Relaxed structures: Fm-3m CdF2(110) on I41/amd TiO2(101)

2 cells of CdF2(110) on 2 of TiO2(101), with [1-10] along [010]; the film is strained by −0.5% and −4.8% in the plane and +2.7% along its normal. The learned potential PET-MAD placed the film on the substrate, for up to three pairs of terminations. DFT then relaxed up to 6 Å on each side of the interface, with the rest of the substrate held and the rest of the film rigid, and the same atoms of each slab alone.

The interface (20 Cd, 40 F, 48 O and 24 Ti atoms), relaxed in r2SCAN+rVV10:
132
Lattice="3.7853 0 0 0 10.2416 0 0 0 53.76" pbc="T T F"
O 3.781 0.949 7.143
O 1.888 6.07 7.143
O 1.89 3.062 7.776
O 3.783 8.183 7.776
Ti 3.782 2.561 7.998
Ti 1.889 7.681 7.998
O 3.782 4.516 8.547
O 1.89 9.636 8.547
Ti 1.884 4.893 8.566
Ti 3.777 10.013 8.566
O 3.784 1.625 9.507
O 1.891 6.746 9.507
O 1.891 4.502 10.604
O 3.784 9.622 10.604
Ti 0.004 1.137 11.402
Ti 1.897 6.258 11.402
O 1.893 1.54 11.528
O 0 6.661 11.528
O 0 3.019 12.083
O 1.893 8.139 12.083
Ti 1.893 3.386 12.229
Ti 0 8.506 12.229
O 0 0.108 12.962
O 1.893 5.229 12.962
O 1.893 3.053 14.134
O 0 8.174 14.134
Ti 1.893 4.897 14.867
Ti 0 10.018 14.867
O 1.893 0.143 15.013
O 0 5.264 15.013
O 0 1.62 15.6
O 1.893 6.74 15.6
Ti 1.893 1.986 15.746
Ti 0 7.107 15.746
O 1.893 3.83 16.48
O 0 8.951 16.48
O 1.893 1.654 17.651
O 0 6.775 17.651
Ti 1.893 3.498 18.384
Ti 0 8.618 18.384
O 0 3.865 18.53
O 1.893 8.985 18.53
O 0 0.221 19.118
O 1.893 5.341 19.118
Ti 1.893 0.588 19.264
Ti 0 5.708 19.264
O 1.893 2.431 19.997
O 0 7.552 19.997
O 1.893 0.255 21.168
O 0 5.376 21.168
Ti 1.893 2.099 21.902
Ti 0 7.219 21.902
O 3.778 2.471 22.044
O 1.902 7.592 22.044
O 1.883 3.939 22.638
O 0.01 9.06 22.638
Ti 3.781 4.315 22.774
Ti 1.902 9.436 22.774
O 1.861 1.028 23.502
O 0.033 6.148 23.502
O 3.735 3.978 24.685
O 1.945 9.098 24.685
Ti 1.862 0.757 25.424
Ti 0.036 5.878 25.424
O 3.747 1.145 25.537
O 1.932 6.266 25.537
O 1.851 2.571 26.264
Ti 3.747 3.03 26.309
O 0.043 7.692 26.264
Ti 1.929 8.15 26.309
O 0.111 4.78 26.982
O 1.784 9.9 26.983
F 3.684 2.32 28.203
F 1.996 7.44 28.204
Cd 1.074 0.529 28.842
Cd 0.819 5.65 28.842
F 2.704 4.756 29.383
F 2.974 9.878 29.383
F 1.041 1.794 30.708
F 0.851 6.915 30.707
Cd 2.846 3.157 30.922
Cd 2.831 8.278 30.921
F 0.903 4.343 31.076
F 0.989 9.463 31.077
Cd 0.977 0.585 32.848
F 2.877 1.875 32.784
Cd 0.916 5.706 32.848
F 2.802 6.997 32.784
F 2.813 4.437 32.917
F 2.866 9.557 32.916
F 0.946 1.855 34.795
Cd 2.839 3.143 34.797
F 0.946 4.433 34.798
F 0.946 6.976 34.795
Cd 2.839 8.264 34.797
F 0.946 9.553 34.798
F 2.839 4.415 36.748
F 2.839 9.536 36.748
Cd 0.946 0.583 36.751
F 2.838 1.872 36.752
Cd 0.946 5.704 36.751
F 2.838 6.993 36.752
F 0.946 1.855 38.702
Cd 2.839 3.143 38.704
F 0.946 4.433 38.705
F 0.946 6.976 38.702
Cd 2.839 8.264 38.704
F 0.946 9.553 38.705
Cd 0.946 0.583 40.657
F 2.838 1.872 40.659
F 2.839 4.415 40.655
Cd 0.946 5.704 40.657
F 2.838 6.993 40.659
F 2.839 9.536 40.655
F 0.943 1.85 42.608
Cd 2.836 3.144 42.577
F 0.942 4.436 42.605
F 0.943 6.97 42.608
Cd 2.836 8.265 42.577
F 0.942 9.557 42.605
F 2.838 1.857 44.508
F 2.837 4.427 44.511
F 2.838 6.977 44.508
F 2.837 9.547 44.511
Cd 0.945 0.581 44.623
Cd 0.945 5.702 44.623
Cd 2.841 3.142 46.362
Cd 2.841 8.263 46.362
F 0.951 1.895 46.538
F 0.946 4.388 46.54
F 0.951 7.016 46.538
F 0.946 9.509 46.54

The strained slab of Fm-3m CdF2(110) alone (20 Cd and 40 F atoms), relaxed in r2SCAN+rVV10:
60
Lattice="3.7853 0 0 0 10.2416 0 0 0 30.72" pbc="T T F"
F 2.839 1.838 6.557
F 2.839 4.465 6.558
F 2.838 6.958 6.557
F 2.839 9.586 6.558
Cd 0.946 0.591 6.724
Cd 0.946 5.711 6.724
Cd 2.84 3.151 8.474
Cd 2.839 8.272 8.474
F 0.947 1.874 8.571
F 0.947 4.428 8.572
F 0.946 6.996 8.571
F 0.946 9.549 8.571
Cd 0.947 0.591 10.51
F 2.84 1.884 10.476
F 2.839 4.42 10.477
Cd 0.947 5.712 10.51
F 2.839 7.006 10.475
F 2.84 9.54 10.476
F 0.947 1.864 12.429
Cd 2.839 3.153 12.431
F 0.946 4.442 12.433
F 0.947 6.985 12.429
Cd 2.839 8.273 12.431
F 0.946 9.563 12.433
Cd 0.947 0.592 14.385
F 2.839 1.882 14.386
F 2.84 4.425 14.383
Cd 0.947 5.713 14.385
F 2.839 7.002 14.386
F 2.84 9.546 14.383
F 0.947 1.864 16.336
Cd 2.839 3.153 16.338
F 0.946 4.442 16.339
F 0.947 6.985 16.336
Cd 2.839 8.273 16.338
F 0.946 9.563 16.339
Cd 0.947 0.592 18.291
F 2.839 1.882 18.293
F 2.84 4.425 18.289
Cd 0.947 5.713 18.291
F 2.839 7.002 18.293
F 2.84 9.546 18.289
F 0.944 1.859 20.243
Cd 2.837 3.154 20.212
F 0.943 4.446 20.24
F 0.944 6.98 20.243
Cd 2.837 8.275 20.212
F 0.943 9.566 20.24
F 2.839 1.866 22.142
F 2.837 4.436 22.145
F 2.839 6.987 22.142
F 2.837 9.557 22.145
Cd 0.945 0.59 22.257
Cd 0.945 5.711 22.257
Cd 2.842 3.152 23.997
Cd 2.842 8.273 23.997
F 0.952 1.904 24.172
F 0.946 4.398 24.174
F 0.952 7.025 24.172
F 0.946 9.519 24.174
